Relaxed surfaces of Cu2Ni3O5 (C2/m)

Miller indices refer to the conventional cell with roughly a = 5.3 Å, b = 2.9 Å, c = 12.5 Å, beta = 96.5°. A slab's termination, or an adsorbate's site, needn't be the most stable one. Unless it was free, the lattice is the bulk crystal's, which may come from another functional.

A (101) slab (20 Cu, 30 Ni and 50 O atoms), relaxed in r2SCAN+U:
100
Lattice="2.8629 0 0 0 28.5786 0 0 0 24.5099" pbc="T T F"
O 1.431 1.332 7.188
O 1.431 15.622 7.188
Cu 0 14.264 7.251
Cu 0 28.554 7.251
O 1.431 12.844 7.365
O 1.431 27.134 7.365
Ni 0 2.784 7.512
Ni 0 17.073 7.512
Cu 0 11.514 7.65
Cu 0 25.803 7.65
O 1.431 4.287 7.701
O 1.431 18.576 7.701
Ni 0 5.737 7.857
Ni 0 20.027 7.857
O 1.431 7.229 7.954
Ni 0 8.664 8.047
O 1.431 21.518 7.954
Ni 0 22.953 8.047
O 1.431 10.166 8.052
O 1.431 24.455 8.052
O 0 2.625 9.521
O 0 16.914 9.521
Cu 1.431 1.285 9.718
Cu 1.431 15.574 9.718
Ni 1.431 4.115 9.78
Ni 1.431 18.405 9.78
O 0 5.626 9.938
O 0 14.215 9.863
O 0 19.915 9.938
O 0 28.504 9.863
Ni 1.431 7.105 10.046
Cu 1.431 12.877 10.013
Ni 1.431 21.394 10.046
Cu 1.431 27.166 10.013
O 0 8.618 10.117
O 0 22.907 10.117
Ni 1.431 10.104 10.177
Ni 1.431 24.394 10.177
O 0 11.571 10.392
O 0 25.86 10.392
O 1.431 4.02 11.819
O 1.431 18.309 11.819
Cu 0 2.702 12.133
Ni 0 5.503 12.063
Cu 0 16.991 12.133
Ni 0 19.792 12.063
O 1.431 7.006 12.174
O 1.431 21.296 12.174
O 1.431 1.348 12.255
Ni 0 8.492 12.255
O 1.431 9.978 12.336
O 1.431 15.637 12.255
Ni 0 22.782 12.255
O 1.431 24.268 12.336
Ni 0 11.482 12.447
Cu 0 14.283 12.377
Ni 0 25.771 12.447
Cu 0 28.572 12.377
O 1.431 12.965 12.691
O 1.431 27.254 12.691
O 0 5.414 14.118
O 0 19.703 14.118
Ni 1.431 6.88 14.333
Ni 1.431 21.17 14.333
O 0 8.367 14.393
O 0 22.656 14.393
Cu 1.431 4.108 14.497
Ni 1.431 9.88 14.463
Cu 1.431 18.397 14.497
Ni 1.431 24.169 14.463
O 0 2.77 14.647
O 0 11.359 14.572
O 0 17.059 14.647
O 0 25.648 14.572
Ni 1.431 12.869 14.73
Ni 1.431 27.159 14.73
Cu 1.431 1.41 14.792
Cu 1.431 15.7 14.792
O 0 0.071 14.989
O 0 14.36 14.989
O 1.431 6.819 16.458
Ni 0 8.321 16.463
O 1.431 21.108 16.458
Ni 0 22.61 16.463
O 1.431 9.756 16.556
O 1.431 24.045 16.556
Ni 0 11.247 16.653
Ni 0 25.537 16.653
O 1.431 12.698 16.809
O 1.431 26.987 16.809
Cu 0 5.471 16.86
Cu 0 19.76 16.86
Ni 0 14.201 16.998
Ni 0 28.49 16.998
O 1.431 4.14 17.145
O 1.431 18.43 17.145
O 1.431 1.363 17.322
Cu 0 2.72 17.259
O 1.431 15.652 17.322
Cu 0 17.01 17.259
